Relaxed structures from a DFT study of the CsCl-type RhAl(110) / 8 N atoms per nm² / CsCl-type RhAl(110) junction

They can include metastable forms and reference structures, such as a clean host or a free molecule. Learned potentials proposed many of the starting structures, and made any amorphous part.

The stack (Al50N5Rh50), relaxed in r2SCAN under constraints:
105
Lattice="7.296 0 0 2.432 8.5984 0 0 0 33" pbc="T T F"
Rh 3.648 0 6.5
Al 6.08 0.86 6.5
Rh 1.216 1.72 6.5
Al 3.648 2.58 6.5
Rh 6.08 3.439 6.5
Al 1.216 4.299 6.5
Rh 3.648 5.159 6.5
Al 6.08 6.019 6.5
Rh 8.512 6.879 6.5
Al 3.648 7.739 6.5
Rh 0 0 8.606
Al 2.432 0.86 8.606
Rh 4.864 1.72 8.606
Al 7.296 2.58 8.606
Rh 2.432 3.439 8.606
Al 4.864 4.299 8.606
Rh 7.296 5.159 8.606
Al 2.432 6.019 8.606
Rh 4.864 6.879 8.606
Al 7.296 7.739 8.606
Rh 3.653 0.02 10.683
Al 6.081 0.873 10.725
Rh 1.216 1.731 10.71
Al 3.64 2.581 10.735
Rh 6.09 3.432 10.697
Al 1.227 4.29 10.726
Rh 3.644 5.143 10.686
Al 6.091 6.019 10.704
Rh 8.515 6.885 10.689
Al 3.649 7.758 10.707
Rh 4.867 6.888 12.687
Rh 7.304 0.059 12.815
Rh 4.849 1.718 12.825
Al 4.94 4.262 12.764
Rh 7.342 5.175 12.816
Al 2.426 6.058 12.755
Al 7.287 7.756 12.773
Al 2.387 0.889 12.862
Al 7.32 2.579 12.885
Rh 2.415 3.411 12.87
Rh 3.736 5.207 14.574
Rh 8.583 7.07 14.771
Rh 5.979 8.471 14.768
Rh 6.202 3.49 14.882
Al 5.895 0.886 15.108
Al 3.511 2.582 15.102
Al 6.383 5.858 15.067
Al 3.522 7.81 15.135
Rh 1.122 1.66 15.18
Al 1.331 4.285 15.21
N 4.824 6.609 15.644
N 5.06 2.283 16.165
N 3.006 4.226 16.347
N 7.952 5.787 16.334
N 6.088 8.365 16.884
Al 6.911 2.218 17.396
Al 4.56 3.843 17.446
Al 2.115 0.568 17.49
Al 2.301 5.663 17.46
Al 7.337 7.202 17.536
Rh 9.563 8.319 17.466
Rh 6.885 4.64 17.744
Rh 2.017 2.942 17.756
Rh 4.683 6.557 17.768
Rh 4.611 1.252 17.965
Rh 3.368 4.755 19.735
Rh 8.284 6.47 19.728
Al 3.383 7.359 19.706
Al 5.883 0.417 19.8
Rh 0.945 1.297 19.774
Al 3.35 2.196 19.801
Rh 5.804 3.033 19.783
Al 8.215 3.893 19.758
Al 5.819 5.604 19.765
Rh 5.841 8.187 19.865
Al 4.609 3.897 21.85
Al 2.173 0.454 21.865
Rh 4.612 1.322 21.895
Al 7.033 2.18 21.855
Rh 2.169 3.044 21.879
Rh 7.049 4.769 21.878
Al 2.187 5.613 21.851
Rh 4.601 6.463 21.875
Al 7.048 7.331 21.868
Rh 9.484 8.187 21.884
Al 5.828 0.46 23.97
Rh 0.964 1.32 23.97
Al 3.396 2.179 23.97
Rh 5.828 3.039 23.97
Al 8.26 3.899 23.97
Rh 3.396 4.759 23.97
Al 5.828 5.619 23.97
Rh 8.26 6.479 23.97
Al 3.396 7.338 23.97
Rh 5.828 8.198 23.97
Al 2.18 0.46 26.076
Rh 4.612 1.32 26.076
Al 7.044 2.179 26.076
Rh 2.18 3.039 26.076
Al 4.612 3.899 26.076
Rh 7.044 4.759 26.076
Al 2.18 5.619 26.076
Rh 4.612 6.479 26.076
Al 7.044 7.338 26.076
Rh 9.476 8.198 26.076

The stack (Al50N5Rh50), relaxed in r2SCAN under constraints:
105
Lattice="7.296 0 0 2.432 8.5984 0 0 0 33" pbc="T T F"
Rh 3.648 0 6.5
Al 6.08 0.86 6.5
Rh 1.216 1.72 6.5
Al 3.648 2.58 6.5
Rh 6.08 3.439 6.5
Al 1.216 4.299 6.5
Rh 3.648 5.159 6.5
Al 6.08 6.019 6.5
Rh 8.512 6.879 6.5
Al 3.648 7.739 6.5
Rh 0 0 8.606
Al 2.432 0.86 8.606
Rh 4.864 1.72 8.606
Al 7.296 2.58 8.606
Rh 2.432 3.439 8.606
Al 4.864 4.299 8.606
Rh 7.296 5.159 8.606
Al 2.432 6.019 8.606
Rh 4.864 6.879 8.606
Al 7.296 7.739 8.606
Rh 3.651 0.001 10.7
Al 6.084 0.858 10.71
Rh 1.213 1.72 10.706
Al 3.643 2.579 10.702
Rh 6.073 3.439 10.711
Al 8.505 4.292 10.707
Rh 3.644 5.154 10.713
Al 6.078 6.014 10.704
Rh 8.518 6.875 10.7
Al 3.649 7.736 10.708
Al 2.422 0.856 12.818
Rh 4.852 1.731 12.795
Al 7.272 2.567 12.837
Rh 2.405 3.411 12.81
Rh 7.287 5.153 12.796
Al 2.427 6.001 12.815
Rh 4.873 6.879 12.801
Al 7.319 7.722 12.788
Rh 2.445 8.587 12.8
Al 4.831 4.309 12.853
Rh 8.554 6.868 14.844
Rh 6.147 8.591 14.761
Al 6.059 0.897 14.917
Rh 1.16 1.634 14.878
Rh 6.046 3.477 14.853
Rh 3.556 5.169 14.882
Al 3.651 2.574 14.984
Al 8.486 4.226 14.967
Al 6.12 6.015 14.982
Al 3.801 7.743 14.986
N 4.649 1.336 16.306
N 2.121 2.952 16.306
N 7.076 4.775 16.306
N 2.77 6.822 16.306
N 5.376 7.249 16.308
Al 3.653 2.576 17.629
Al 8.488 4.228 17.646
Al 6.124 6.016 17.633
Al 3.804 7.744 17.626
Al 6.061 0.899 17.696
Rh 1.163 1.636 17.736
Rh 3.558 5.17 17.732
Rh 6.048 3.478 17.761
Rh 8.557 6.87 17.77
Rh 6.149 8.593 17.853
Al 2.425 0.858 19.796
Rh 4.855 1.734 19.819
Al 7.275 2.569 19.777
Rh 2.408 3.413 19.803
Al 4.834 4.312 19.76
Rh 7.291 5.156 19.817
Al 2.43 6.004 19.798
Rh 4.876 6.882 19.812
Al 7.322 7.725 19.826
Rh 2.447 8.59 19.814
Rh 3.654 0.005 21.914
Al 6.087 0.862 21.904
Rh 1.216 1.724 21.908
Al 3.646 2.583 21.911
Rh 6.076 3.443 21.903
Al 8.508 4.296 21.907
Rh 3.648 5.158 21.901
Al 6.082 6.018 21.909
Rh 8.522 6.878 21.914
Al 3.652 7.74 21.906
Rh 0.004 0.005 24.008
Al 2.436 0.864 24.008
Rh 4.868 1.724 24.008
Al 7.3 2.584 24.008
Rh 2.436 3.444 24.008
Al 4.868 4.304 24.008
Rh 7.3 5.164 24.008
Al 2.436 6.024 24.008
Rh 4.868 6.883 24.008
Al 7.3 7.743 24.008
Rh 3.652 0.005 26.114
Al 6.084 0.864 26.114
Rh 1.22 1.724 26.114
Al 3.652 2.584 26.114
Rh 6.084 3.444 26.114
Al 1.22 4.304 26.114
Rh 3.652 5.164 26.114
Al 6.084 6.024 26.114
Rh 8.516 6.883 26.114
Al 3.652 7.743 26.114

The stack (Al50N5Rh50), relaxed in r2SCAN under constraints:
105
Lattice="7.296 0 0 2.432 8.5984 0 0 0 33" pbc="T T F"
Rh 3.648 0 6.5
Al 6.08 0.86 6.5
Rh 1.216 1.72 6.5
Al 3.648 2.58 6.5
Rh 6.08 3.439 6.5
Al 1.216 4.299 6.5
Rh 3.648 5.159 6.5
Al 6.08 6.019 6.5
Rh 8.512 6.879 6.5
Al 3.648 7.739 6.5
Rh 0 0 8.606
Al 2.432 0.86 8.606
Rh 4.864 1.72 8.606
Al 7.296 2.58 8.606
Rh 2.432 3.439 8.606
Al 4.864 4.299 8.606
Rh 7.296 5.159 8.606
Al 2.432 6.019 8.606
Rh 4.864 6.879 8.606
Al 7.296 7.739 8.606
Al 6.064 0.854 10.703
Rh 1.213 1.715 10.688
Al 3.637 2.587 10.713
Rh 6.066 3.446 10.678
Al 1.227 4.3 10.724
Rh 3.645 5.163 10.709
Al 6.083 6.011 10.719
Rh 8.519 6.866 10.707
Al 3.65 7.724 10.714
Rh 6.08 8.594 10.698
Al 7.233 2.609 12.711
Al 2.446 0.834 12.802
Rh 4.825 1.701 12.8
Rh 2.453 3.454 12.821
Al 4.813 4.32 12.848
Rh 7.297 5.136 12.823
Rh 4.866 6.853 12.795
Al 7.334 7.678 12.807
Rh 9.71 8.593 12.774
Al 2.446 6.004 12.927
Rh 1.11 1.816 14.613
Rh 5.972 3.389 14.795
Rh 6.109 8.367 14.79
Al 5.971 0.797 14.876
Al 3.655 7.847 14.932
Rh 8.618 6.942 15.025
Al 1.399 4.385 15.13
Rh 3.788 5.302 15.098
Al 6.247 5.943 15.056
Al 3.621 2.606 15.16
N 6.847 1.815 16.134
N 7.069 4.543 16.183
N 4.107 1.151 16.34
N 2.008 2.833 16.254
N 3.905 8.398 16.726
Al 7.675 3.087 17.326
Al 5.351 4.679 17.32
Al 2.804 6.703 17.301
Al 7.383 8.264 17.282
Al 2.511 1.281 17.353
Rh 5.321 7.044 17.35
Rh 2.912 4.209 17.634
Rh 7.148 0.53 17.741
Rh 5.162 2.309 17.705
Rh 7.796 5.857 17.652
Rh 3.928 0.599 19.614
Rh 1.568 2.345 19.576
Rh 6.456 4.058 19.623
Rh 4.016 5.802 19.649
Al 6.425 6.637 19.609
Al 3.952 8.342 19.606
Al 3.983 3.214 19.659
Al 1.593 4.921 19.656
Rh 8.829 7.474 19.739
Al 6.38 1.52 19.771
Al 2.755 1.473 21.716
Al 7.637 3.194 21.735
Al 5.203 4.921 21.726
Al 2.768 6.627 21.741
Al 7.61 8.346 21.746
Rh 0.335 0.622 21.777
Rh 5.183 2.341 21.789
Rh 2.77 4.05 21.769
Rh 7.615 5.752 21.771
Rh 5.192 7.498 21.752
Rh 3.975 0.612 23.854
Al 6.407 1.471 23.854
Rh 1.543 2.331 23.854
Al 3.975 3.191 23.854
Rh 6.407 4.051 23.854
Al 1.543 4.911 23.854
Rh 3.975 5.771 23.854
Al 6.407 6.63 23.854
Rh 8.839 7.49 23.854
Al 3.975 8.35 23.854
Rh 0.327 0.612 25.96
Al 2.759 1.471 25.96
Rh 5.191 2.331 25.96
Al 7.623 3.191 25.96
Rh 2.759 4.051 25.96
Al 5.191 4.911 25.96
Rh 7.623 5.771 25.96
Al 2.759 6.63 25.96
Rh 5.191 7.49 25.96
Al 7.623 8.35 25.96

The stack (Al48N5Rh48), relaxed in r2SCAN under constraints:
101
Lattice="7.296 0 0 2.432 8.5984 0 0 0 33" pbc="T T F"
Rh 3.648 0 6.5
Al 6.08 0.86 6.5
Rh 1.216 1.72 6.5
Al 3.648 2.58 6.5
Rh 6.08 3.439 6.5
Al 1.216 4.299 6.5
Rh 3.648 5.159 6.5
Al 6.08 6.019 6.5
Rh 8.512 6.879 6.5
Al 3.648 7.739 6.5
Rh 0 0 8.606
Al 2.432 0.86 8.606
Rh 4.864 1.72 8.606
Al 7.296 2.58 8.606
Rh 2.432 3.439 8.606
Al 4.864 4.299 8.606
Rh 7.296 5.159 8.606
Al 2.432 6.019 8.606
Rh 4.864 6.879 8.606
Al 7.296 7.739 8.606
Rh 3.649 0.009 10.695
Al 6.078 0.862 10.719
Rh 1.219 1.724 10.697
Al 3.631 2.578 10.71
Rh 6.089 3.456 10.693
Al 1.224 4.282 10.738
Rh 3.635 5.132 10.681
Al 6.076 6.023 10.718
Rh 8.507 6.861 10.675
Al 3.65 7.733 10.711
Rh 4.902 6.865 12.748
Rh 9.709 8.582 12.714
Rh 4.811 1.723 12.778
Al 7.285 2.555 12.848
Al 4.846 4.288 12.807
Rh 7.317 5.159 12.81
Al 2.468 5.991 12.801
Al 7.289 7.757 12.822
Al 2.429 0.797 12.899
Rh 2.42 3.377 12.862
Rh 1.041 1.475 14.794
Rh 5.979 3.41 14.809
Rh 3.734 5.223 14.802
Rh 8.721 7.025 14.778
Al 5.808 0.911 14.877
Al 6.33 6.251 14.936
Al 1.305 4.418 14.967
Al 3.517 2.467 15.34
N 7.18 0.005 15.937
N 4.865 6.604 16.043
N 1.874 3.001 16.145
N 7.017 4.803 16.094
N 4.423 1.001 16.251
Al 3.222 7.138 16.848
Al 5.434 5.187 17.221
Al 5.795 0.095 17.311
Al 7.705 3.354 17.252
Rh 5.314 2.58 17.41
Rh 3.006 4.382 17.387
Rh 8.056 6.195 17.378
Rh 5.698 8.13 17.394
Al 1.878 0.21 19.289
Rh 4.319 6.228 19.326
Al 6.75 7.049 19.34
Al 6.746 1.848 19.366
Rh 1.838 2.74 19.44
Al 4.272 3.614 19.387
Rh 6.719 4.446 19.378
Al 1.894 5.317 19.381
Rh 9.225 7.882 19.41
Rh 4.326 1.022 19.474
Al 5.516 5.324 21.45
Al 5.526 0.145 21.469
Rh 0.659 0.998 21.493
Al 3.09 1.872 21.477
Rh 5.528 2.745 21.513
Al 7.96 3.583 21.47
Rh 3.105 4.473 21.507
Rh 7.947 6.149 21.495
Al 3.109 7.028 21.478
Rh 5.521 7.881 21.491
Al 1.876 0.148 23.582
Rh 4.308 1.008 23.582
Al 6.74 1.868 23.582
Rh 1.876 2.728 23.582
Al 4.308 3.588 23.582
Rh 6.74 4.448 23.582
Al 1.876 5.307 23.582
Rh 4.308 6.167 23.582
Al 6.74 7.027 23.582
Rh 9.172 7.887 23.582
Al 5.524 0.148 25.688
Rh 0.66 1.008 25.688
Al 3.092 1.868 25.688
Rh 5.524 2.728 25.688
Al 7.956 3.588 25.688
Rh 3.092 4.448 25.688
Al 5.524 5.307 25.688
Rh 7.956 6.167 25.688
Al 3.092 7.027 25.688
Rh 5.524 7.887 25.688

One of the parted halves (Al25N3Rh25), relaxed in r2SCAN with the first 20 atoms held:
53
Lattice="7.296 0 0 2.432 8.5984 0 0 0 33" pbc="T T F"
Rh 3.648 0 6.5
Al 6.08 0.86 6.5
Rh 1.216 1.72 6.5
Al 3.648 2.58 6.5
Rh 6.08 3.439 6.5
Al 1.216 4.299 6.5
Rh 3.648 5.159 6.5
Al 6.08 6.019 6.5
Rh 8.512 6.879 6.5
Al 3.648 7.739 6.5
Rh 0 0 8.606
Al 2.432 0.86 8.606
Rh 4.864 1.72 8.606
Al 7.296 2.58 8.606
Rh 2.432 3.439 8.606
Al 4.864 4.299 8.606
Rh 7.296 5.159 8.606
Al 2.432 6.019 8.606
Rh 4.864 6.879 8.606
Al 7.296 7.739 8.606
Al 6.077 0.868 10.697
Rh 1.214 1.716 10.686
Al 3.64 2.585 10.719
Rh 6.083 3.455 10.696
Al 1.218 4.301 10.728
Rh 3.657 5.176 10.696
Al 6.089 6.012 10.726
Rh 8.512 6.88 10.704
Al 3.655 7.738 10.708
Rh 6.072 8.578 10.691
Rh 4.859 1.698 12.721
Rh 0.019 0.018 12.769
Al 2.451 0.864 12.826
Al 7.305 2.595 12.804
Rh 2.435 3.44 12.752
Al 4.842 4.302 12.839
Rh 7.289 5.153 12.839
Al 2.422 6.031 12.815
Rh 4.865 6.867 12.819
Al 7.304 7.742 12.806
Rh 3.702 0.004 14.791
Rh 1.228 1.773 14.788
Rh 5.979 3.265 14.759
Rh 3.524 5.128 14.811
Rh 8.498 6.938 14.813
Al 3.68 7.752 14.905
Al 6.337 0.727 15.053
Al 3.618 2.527 15.147
Al 5.838 5.958 15.058
Al 8.056 4.377 15.432
N 4.965 1.574 15.848
N 2.293 3.541 15.762
N 7.361 5.935 16.089

One of the parted halves (Al25N2Rh25), relaxed in r2SCAN with the first 20 atoms held:
52
Lattice="7.296 0 0 2.432 8.5984 0 0 0 33" pbc="T T F"
Al 2.43 0.848 23.938
Rh 4.862 1.708 23.938
Al 7.294 2.568 23.938
Rh 2.43 3.428 23.938
Al 4.862 4.288 23.938
Rh 7.294 5.148 23.938
Al 2.43 6.007 23.938
Rh 4.862 6.867 23.938
Al 7.294 7.727 23.938
Rh 2.43 8.587 23.938
Al 6.078 0.848 26.044
Rh 1.214 1.708 26.044
Al 3.646 2.568 26.044
Rh 6.078 3.428 26.044
Al 1.214 4.288 26.044
Rh 3.646 5.148 26.044
Al 6.078 6.007 26.044
Rh 8.51 6.867 26.044
Al 3.646 7.727 26.044
Rh 6.078 8.587 26.044
N 4.907 1.702 16.862
N 7.251 5.153 16.863
Al 6.273 0.677 17.463
Al 3.524 2.697 17.46
Al 1.338 4.159 17.46
Al 5.885 6.179 17.463
Al 3.647 7.727 17.564
Rh 6.079 3.428 17.704
Rh 3.674 0.047 17.761
Rh 1.245 1.685 17.761
Rh 3.618 5.171 17.761
Rh 8.485 6.809 17.761
Al 2.438 0.848 19.749
Al 7.29 2.571 19.708
Al 4.869 4.285 19.708
Al 2.424 6.008 19.749
Al 7.295 7.727 19.725
Rh 4.875 1.721 19.768
Rh 2.431 3.428 19.767
Rh 7.284 5.135 19.768
Rh 4.872 6.881 19.755
Rh 9.719 8.573 19.755
Al 6.071 0.856 21.831
Rh 1.209 1.704 21.84
Al 3.657 2.564 21.831
Rh 6.079 3.428 21.848
Al 8.501 4.292 21.831
Rh 3.653 5.152 21.84
Al 6.087 6 21.831
Al 3.647 7.727 21.84
Rh 8.511 6.871 21.851
Rh 6.079 8.583 21.851

One of the parted halves (Al25N4Rh25), relaxed in r2SCAN with the first 20 atoms held:
54
Lattice="7.296 0 0 2.432 8.5984 0 0 0 33" pbc="T T F"
Rh 3.648 0 6.5
Al 6.08 0.86 6.5
Rh 1.216 1.72 6.5
Al 3.648 2.58 6.5
Rh 6.08 3.439 6.5
Al 1.216 4.299 6.5
Rh 3.648 5.159 6.5
Al 6.08 6.019 6.5
Rh 8.512 6.879 6.5
Al 3.648 7.739 6.5
Rh 0 0 8.606
Al 2.432 0.86 8.606
Rh 4.864 1.72 8.606
Al 7.296 2.58 8.606
Rh 2.432 3.439 8.606
Al 4.864 4.299 8.606
Rh 7.296 5.159 8.606
Al 2.432 6.019 8.606
Rh 4.864 6.879 8.606
Al 7.296 7.739 8.606
Al 6.087 0.856 10.722
Rh 1.208 1.694 10.685
Al 3.656 2.576 10.705
Rh 6.071 3.432 10.676
Al 8.498 4.308 10.714
Rh 3.643 5.177 10.686
Al 6.079 6.022 10.73
Rh 8.522 6.899 10.705
Al 3.65 7.734 10.74
Rh 6.091 8.592 10.704
Rh 2.444 3.393 12.698
Rh 7.253 5.165 12.737
Al 2.481 0.831 12.771
Rh 4.915 1.731 12.804
Al 7.319 2.593 12.78
Al 4.818 4.331 12.779
Al 2.377 6.017 12.828
Rh 4.843 6.873 12.845
Rh 7.291 0.001 12.874
Al 7.298 7.737 12.864
Rh 1.325 1.792 14.74
Rh 6.116 3.54 14.749
Rh 3.666 0.085 14.839
Rh 3.44 5.004 14.758
Rh 8.414 6.767 14.855
Al 3.834 2.512 14.988
Al 3.434 7.647 15.035
Al 6.107 0.83 15.116
Al 5.721 6.03 15.318
N 7.24 5.197 15.839
N 2.527 3.397 15.884
N 4.981 7.556 16.021
N 7.043 2.175 16.089
Al 8.119 3.714 16.322

One of the parted halves (Al25NRh25), relaxed in r2SCAN with the first 20 atoms held:
51
Lattice="7.296 0 0 2.432 8.5984 0 0 0 33" pbc="T T F"
Al 2.43 0.848 23.938
Rh 4.862 1.708 23.938
Al 7.294 2.568 23.938
Rh 2.43 3.428 23.938
Al 4.862 4.288 23.938
Rh 7.294 5.148 23.938
Al 2.43 6.007 23.938
Rh 4.862 6.867 23.938
Al 7.294 7.727 23.938
Rh 2.43 8.587 23.938
Al 6.078 0.848 26.044
Rh 1.214 1.708 26.044
Al 3.646 2.568 26.044
Rh 6.078 3.428 26.044
Al 1.214 4.288 26.044
Rh 3.646 5.148 26.044
Al 6.078 6.007 26.044
Rh 8.51 6.867 26.044
Al 3.646 7.727 26.044
Rh 6.078 8.587 26.044
N 7.297 5.149 16.843
Al 1.392 4.144 17.431
Al 5.905 6.154 17.431
Al 6.08 0.849 17.582
Al 3.706 2.559 17.558
Al 3.591 7.739 17.559
Rh 3.633 0.016 17.729
Rh 1.232 1.683 17.729
Rh 6.11 3.455 17.736
Rh 3.649 5.149 17.746
Rh 8.483 6.842 17.736
Al 2.432 0.85 19.727
Al 7.306 2.566 19.709
Al 4.87 4.289 19.724
Al 2.426 6.008 19.724
Al 7.286 7.731 19.709
Rh 4.874 1.724 19.755
Rh 2.432 3.43 19.766
Rh 7.296 5.149 19.78
Rh 4.865 6.867 19.766
Rh 9.718 8.573 19.755
Al 6.08 0.849 21.836
Rh 1.212 1.703 21.84
Al 3.647 2.572 21.836
Rh 6.078 3.421 21.85
Al 8.503 4.295 21.83
Rh 3.648 5.148 21.846
Al 6.088 6.002 21.83
Rh 8.513 6.875 21.85
Al 3.648 7.725 21.836
Rh 6.083 8.593 21.839

One of the parted halves (Al25N2Rh25), relaxed in r2SCAN with the first 20 atoms held:
52
Lattice="7.296 0 0 2.432 8.5984 0 0 0 33" pbc="T T F"
Rh 3.648 0 6.5
Al 6.08 0.86 6.5
Rh 1.216 1.72 6.5
Al 3.648 2.58 6.5
Rh 6.08 3.439 6.5
Al 1.216 4.299 6.5
Rh 3.648 5.159 6.5
Al 6.08 6.019 6.5
Rh 8.512 6.879 6.5
Al 3.648 7.739 6.5
Rh 0 0 8.606
Al 2.432 0.86 8.606
Rh 4.864 1.72 8.606
Al 7.296 2.58 8.606
Rh 2.432 3.439 8.606
Al 4.864 4.299 8.606
Rh 7.296 5.159 8.606
Al 2.432 6.019 8.606
Rh 4.864 6.879 8.606
Al 7.296 7.739 8.606
Rh 3.648 0 10.711
Al 6.08 0.862 10.707
Rh 1.208 1.703 10.699
Al 3.641 2.588 10.71
Rh 6.079 3.429 10.691
Al 1.216 4.299 10.723
Rh 3.65 5.168 10.691
Al 6.087 6.01 10.71
Rh 8.519 6.894 10.698
Al 3.648 7.735 10.707
Al 2.437 0.861 12.812
Rh 4.881 1.738 12.791
Al 7.317 2.582 12.838
Rh 2.43 3.437 12.757
Al 4.864 4.299 12.806
Rh 7.298 5.16 12.757
Al 2.41 6.015 12.838
Rh 4.847 6.859 12.79
Al 7.289 7.736 12.812
Rh 2.431 8.597 12.802
Rh 3.648 -0.001 14.785
Rh 1.291 1.712 14.809
Rh 6.107 3.501 14.79
Rh 3.622 5.098 14.789
Rh 8.437 6.886 14.809
Al 6.157 0.867 14.95
Al 3.57 7.73 14.949
Al 3.921 2.424 15.112
Al 5.807 6.175 15.113
Al 1.219 4.299 15.185
N 7.156 5.254 15.845
N 2.563 3.327 15.85

One of the parted halves (Al25N3Rh25), relaxed in r2SCAN with the first 20 atoms held:
53
Lattice="7.296 0 0 2.432 8.5984 0 0 0 33" pbc="T T F"
Al 2.43 0.848 23.938
Rh 4.862 1.708 23.938
Al 7.294 2.568 23.938
Rh 2.43 3.428 23.938
Al 4.862 4.288 23.938
Rh 7.294 5.148 23.938
Al 2.43 6.007 23.938
Rh 4.862 6.867 23.938
Al 7.294 7.727 23.938
Rh 2.43 8.587 23.938
Al 6.078 0.848 26.044
Rh 1.214 1.708 26.044
Al 3.646 2.568 26.044
Rh 6.078 3.428 26.044
Al 1.214 4.288 26.044
Rh 3.646 5.148 26.044
Al 6.078 6.007 26.044
Rh 8.51 6.867 26.044
Al 3.646 7.727 26.044
Rh 6.078 8.587 26.044
N 4.924 2.476 16.456
N 4.965 6.719 16.692
N 7.154 0.086 16.78
Al 5.621 0.921 17.118
Al 3.614 7.667 17.389
Al 3.4 2.504 17.485
Al 6.334 5.869 17.487
Al 1.244 4.295 17.638
Rh 1.088 1.672 17.733
Rh 6.061 3.482 17.73
Rh 3.699 5.147 17.753
Rh 8.52 6.915 17.755
Rh 5.974 8.408 17.785
Al 2.407 0.848 19.706
Rh 4.853 1.699 19.704
Al 7.282 2.577 19.729
Rh 2.429 3.412 19.725
Al 4.869 4.288 19.738
Al 2.448 6.008 19.717
Al 7.303 7.739 19.74
Rh 7.311 5.162 19.774
Rh 4.855 6.844 19.823
Rh 2.432 8.584 19.791
Rh 3.649 0.002 21.848
Al 6.08 0.848 21.815
Rh 1.223 1.723 21.848
Al 3.655 2.559 21.818
Rh 6.077 3.427 21.84
Al 1.221 4.285 21.835
Al 6.074 6.014 21.847
Al 3.638 7.731 21.824
Rh 3.637 5.125 21.853
Rh 8.507 6.861 21.858

One of the parted halves (Al25N3Rh25), relaxed in r2SCAN with the first 20 atoms held:
53
Lattice="7.296 0 0 2.432 8.5984 0 0 0 33" pbc="T T F"
Rh 3.648 0 6.5
Al 6.08 0.86 6.5
Rh 1.216 1.72 6.5
Al 3.648 2.58 6.5
Rh 6.08 3.439 6.5
Al 1.216 4.299 6.5
Rh 3.648 5.159 6.5
Al 6.08 6.019 6.5
Rh 8.512 6.879 6.5
Al 3.648 7.739 6.5
Rh 0 0 8.606
Al 2.432 0.86 8.606
Rh 4.864 1.72 8.606
Al 7.296 2.58 8.606
Rh 2.432 3.439 8.606
Al 4.864 4.299 8.606
Rh 7.296 5.159 8.606
Al 2.432 6.019 8.606
Rh 4.864 6.879 8.606
Al 7.296 7.739 8.606
Al 6.076 0.866 10.697
Rh 1.213 1.714 10.686
Al 3.64 2.583 10.719
Rh 6.082 3.453 10.696
Al 1.217 4.299 10.729
Rh 3.656 5.174 10.696
Al 6.088 6.01 10.726
Rh 8.511 6.877 10.704
Al 3.654 7.736 10.708
Rh 6.071 8.576 10.691
Rh 4.857 1.696 12.721
Rh 0.017 0.015 12.769
Al 2.449 0.861 12.826
Al 7.304 2.592 12.804
Rh 2.434 3.437 12.753
Al 4.84 4.299 12.838
Rh 7.287 5.15 12.84
Al 2.42 6.028 12.815
Rh 4.863 6.863 12.819
Al 7.302 7.739 12.806
Rh 1.225 1.767 14.789
Rh 5.976 3.26 14.76
Rh 3.521 5.124 14.811
Rh 8.494 6.933 14.814
Rh 6.131 8.597 14.791
Al 3.678 7.747 14.906
Al 6.334 0.722 15.055
Al 5.835 5.955 15.058
Al 3.614 2.52 15.15
Al 8.053 4.371 15.432
N 2.293 3.539 15.761
N 4.965 1.572 15.851
N 7.359 5.93 16.089

One of the parted halves (Al25N2Rh25), relaxed in r2SCAN with the first 20 atoms held:
52
Lattice="7.296 0 0 2.432 8.5984 0 0 0 33" pbc="T T F"
Al 2.43 0.848 23.938
Rh 4.862 1.708 23.938
Al 7.294 2.568 23.938
Rh 2.43 3.428 23.938
Al 4.862 4.288 23.938
Rh 7.294 5.148 23.938
Al 2.43 6.007 23.938
Rh 4.862 6.867 23.938
Al 7.294 7.727 23.938
Rh 2.43 8.587 23.938
Al 6.078 0.848 26.044
Rh 1.214 1.708 26.044
Al 3.646 2.568 26.044
Rh 6.078 3.428 26.044
Al 1.214 4.288 26.044
Rh 3.646 5.148 26.044
Al 6.078 6.007 26.044
Rh 8.51 6.867 26.044
Al 3.646 7.727 26.044
Rh 6.078 8.587 26.044
N 4.822 1.715 16.862
N 4.91 6.864 16.862
Al 6.204 0.721 17.46
Al 3.455 2.741 17.462
Al 6.275 5.837 17.463
Al 3.526 7.857 17.46
Al 1.217 4.289 17.563
Rh 6.081 8.588 17.705
Rh 1.188 1.733 17.762
Rh 6.055 3.37 17.76
Rh 3.675 5.207 17.761
Rh 8.543 6.845 17.762
Al 2.438 0.847 19.708
Al 7.29 2.57 19.749
Al 4.865 4.289 19.725
Al 2.44 6.008 19.749
Al 7.292 7.731 19.708
Rh 4.853 1.697 19.768
Rh 2.441 3.443 19.755
Rh 7.288 5.135 19.755
Rh 4.876 6.881 19.768
Rh 2.433 8.588 19.767
Al 6.07 0.853 21.831
Rh 1.222 1.713 21.84
Al 3.656 2.561 21.831
Al 1.216 4.288 21.84
Al 6.071 6.015 21.831
Rh 8.506 6.863 21.839
Al 3.657 7.723 21.831
Rh 6.08 8.587 21.848
Rh 6.08 3.432 21.851
Rh 3.647 5.144 21.851

One of the parted halves (Al26N5Rh25), relaxed in r2SCAN with the first 20 atoms held:
56
Lattice="7.296 0 0 2.432 8.5984 0 0 0 33" pbc="T T F"
Rh 3.648 0 6.5
Al 6.08 0.86 6.5
Rh 1.216 1.72 6.5
Al 3.648 2.58 6.5
Rh 6.08 3.439 6.5
Al 1.216 4.299 6.5
Rh 3.648 5.159 6.5
Al 6.08 6.019 6.5
Rh 8.512 6.879 6.5
Al 3.648 7.739 6.5
Rh 0 0 8.606
Al 2.432 0.86 8.606
Rh 4.864 1.72 8.606
Al 7.296 2.58 8.606
Rh 2.432 3.439 8.606
Al 4.864 4.299 8.606
Rh 7.296 5.159 8.606
Al 2.432 6.019 8.606
Rh 4.864 6.879 8.606
Al 7.296 7.739 8.606
Rh 3.663 0.015 10.692
Al 6.08 0.86 10.738
Rh 1.209 1.706 10.676
Rh 6.062 3.428 10.68
Al 8.507 4.295 10.727
Rh 3.648 5.162 10.69
Al 6.076 6.024 10.736
Rh 8.521 6.883 10.677
Al 3.665 7.728 10.738
Al 3.641 2.587 10.75
Rh 7.274 5.144 12.726
Al 2.425 0.868 12.771
Rh 4.881 1.724 12.83
Al 7.284 2.603 12.769
Rh 2.412 3.419 12.802
Al 4.85 4.333 12.809
Al 2.439 6.018 12.778
Rh 4.886 6.907 12.833
Al 7.33 7.703 12.788
Rh 2.434 8.587 12.815
Rh 3.703 0.063 14.696
Rh 1.194 1.728 14.702
Rh 6.136 3.566 14.777
Rh 3.596 5.18 14.755
Rh 8.407 6.625 14.751
Al 6.221 0.483 15.135
N 5.029 1.828 15.152
Al 3.541 2.81 15.212
Al 3.563 7.57 15.27
Al 5.802 6.229 15.551
Al 1.446 4.115 15.705
N 7.226 5.107 15.76
N 0.329 0.385 16.254
N 5.19 7.757 16.415
N 2.215 2.587 16.517
Al 1.991 0.78 16.873
